Relaxed crystal structures

MnFeN2 (P-4m2), relaxed in PBEsol:
{"group": "P-4m2", "cell": {"a": 2.97, "c": 4.185}, "sites": [["Mn", "1a", 0, 0, 0], ["Fe", "1c", 0.5, 0.5, 0.5], ["N", "2g", 0, 0.5, 0.2492]]}

CoMnN2 (P-4m2), relaxed in PBEsol:
{"group": "P-4m2", "cell": {"a": 2.965, "c": 4.213}, "sites": [["Mn", "1a", 0, 0, 0], ["Co", "1c", 0.5, 0.5, 0.5], ["N", "2g", 0, 0.5, 0.2397]]}

CoCrN2 (P-4m2), relaxed in PBEsol:
{"group": "P-4m2", "cell": {"a": 3.02, "c": 4.194}, "sites": [["Cr", "1a", 0, 0, 0], ["Co", "1c", 0.5, 0.5, 0.5], ["N", "2g", 0, 0.5, 0.2445]]}

MnFeN2 (I-42d), relaxed in PBEsol:
{"group": "I-42d", "cell": {"a": 4.065, "c": 8.861}, "sites": [["Fe", "4a", 0, 0, 0], ["Mn", "4b", 0, 0, 0.5], ["N", "8d", 0.2539, 0.25, 0.125]]}

NiMnN2 (I-42d), relaxed in PBEsol:
{"group": "I-42d", "cell": {"a": 4.249, "c": 8.421}, "sites": [["Ni", "4a", 0, 0, 0], ["Mn", "4b", 0, 0, 0.5], ["N", "8d", 0.2726, 0.25, 0.125]]}
